Relaxed crystal structures

BaCu3InS4 (Ama2), relaxed in HSE06:
{"group": "Ama2", "cell": {"a": 10.641, "b": 10.813, "c": 6.689}, "sites": [["Ba", "4a", 0, 0, 0], ["Cu", "4b", 0.25, 0.11, 0.2983], ["Cu", "8c", 0.1222, 0.2177, 0.5962], ["In", "4b", 0.25, 0.3645, 0.0915], ["S", "4b", 0.25, 0.0728, 0.7493], ["S", "4b", 0.25, 0.4027, 0.7323], ["S", "8c", 0.0764, 0.2478, 0.2558]]}

Cu2ScInO4 (R-3m), relaxed in HSE06:
{"group": "R-3m", "cell": {"a": 3.265, "c": 34.419}, "sites": [["In", "3a", 0, 0, 0], ["Sc", "3b", 0, 0, 0.5], ["Cu", "6c", 0, 0, 0.2486], ["O", "6c", 0, 0, 0.3021], ["O", "6c", 0, 0, 0.1955]]}

Cu2InGaO4 (R-3m), relaxed in HSE06:
{"group": "R-3m", "cell": {"a": 3.143, "c": 34.625}, "sites": [["In", "3a", 0, 0, 0], ["Ga", "3b", 0, 0, 0.5], ["Cu", "6c", 0, 0, 0.2473], ["O", "6c", 0, 0, 0.3006], ["O", "6c", 0, 0, 0.194]]}

CaCuInP2 (P3m1), relaxed in HSE06:
{"group": "P3m1", "cell": {"a": 4.082, "c": 7.241}, "sites": [["Ca", "1a", 0, 0, 0], ["P", "1b", "1/3", "2/3", 0.2366], ["In", "1b", "1/3", "2/3", 0.5839], ["P", "1c", "2/3", "1/3", 0.7381], ["Cu", "1c", "2/3", "1/3", 0.264]]}

Ca4Cu3In2P5 (P-6m2), relaxed in HSE06:
{"group": "P-6m2", "cell": {"a": 4.054, "c": 20.453}, "sites": [["In", "2i", "2/3", "1/3", 0.0683], ["P", "2h", "1/3", "2/3", 0.1254], ["Ca", "2g", 0, 0, 0.2134], ["P", "2i", "2/3", "1/3", 0.3087], ["Cu", "2h", "1/3", "2/3", 0.308], ["Ca", "2g", 0, 0, 0.4043], ["P", "1d", "1/3", "2/3", 0.5], ["Cu", "1f", "2/3", "1/3", 0.5]]}

Sr4Cu3In2P5 (P-6m2), relaxed in HSE06:
{"group": "P-6m2", "cell": {"a": 4.136, "c": 21.577}, "sites": [["In", "2i", "2/3", "1/3", 0.0648], ["P", "2h", "1/3", "2/3", 0.1167], ["Sr", "2g", 0, 0, 0.207], ["P", "2i", "2/3", "1/3", 0.3045], ["Cu", "2h", "1/3", "2/3", 0.3041], ["Sr", "2g", 0, 0, 0.4022], ["P", "1d", "1/3", "2/3", 0.5], ["Cu", "1f", "2/3", "1/3", 0.5]]}

Ca4Cu3In2P5 (P-6m2), relaxed in HSE06:
{"group": "P-6m2", "cell": {"a": 4.037, "c": 20.715}, "sites": [["In", "2i", "2/3", "1/3", 0.0675], ["P", "2h", "1/3", "2/3", 0.1241], ["Ca", "2g", 0, 0, 0.2111], ["P", "2i", "2/3", "1/3", 0.3051], ["Cu", "2h", "1/3", "2/3", 0.3063], ["Ca", "2g", 0, 0, 0.4026], ["Cu", "1d", "1/3", "2/3", 0.5], ["P", "1f", "2/3", "1/3", 0.5]]}
